Relaxed structures from a DFT study of the gas-phase ligand exchange BCl3 + AlH(CH3)2 → BHCl2 + Al(CH3)2Cl

They can include metastable forms and fragments. Learned potentials proposed many of the starting structures.

The products' complex (1 Al, 1 B, 2 C, 3 Cl and 7 H atoms, singlet), relaxed in ωB97X-D3(BJ):
14
pbc="F F F"
Cl -0.05 -1.965 0.496
B -1.016 -1.134 1.981
Cl -1.532 0.58 1.194
Cl 0.084 -0.871 3.36
Al 0.077 0.158 -0.415
C 1.738 0.97 0.152
H 1.727 2.062 -0.004
H 2.597 0.568 -0.412
H 1.924 0.786 1.223
C -0.759 0.15 -2.162
H -0.102 -0.315 -2.917
H -0.971 1.177 -2.507
H -1.71 -0.405 -2.159
H -2.007 -1.763 2.169

An intermediate (1 Al, 1 B, 2 C, 3 Cl and 7 H atoms, singlet), relaxed in ωB97X-D3(BJ):
14
pbc="F F F"
Cl 1.836 0.723 0.836
B 1.523 -1.254 0.686
Cl 1.44 -1.944 2.331
Cl 2.711 -1.935 -0.46
Al -0.192 0.393 -0.085
C -0.127 0.634 -2.002
H 0.773 0.162 -2.427
H -0.095 1.706 -2.264
H -1.009 0.202 -2.501
C -1.594 0.617 1.225
H -1.777 1.686 1.43
H -2.549 0.181 0.885
H -1.321 0.138 2.179
H 0.38 -1.309 0.166
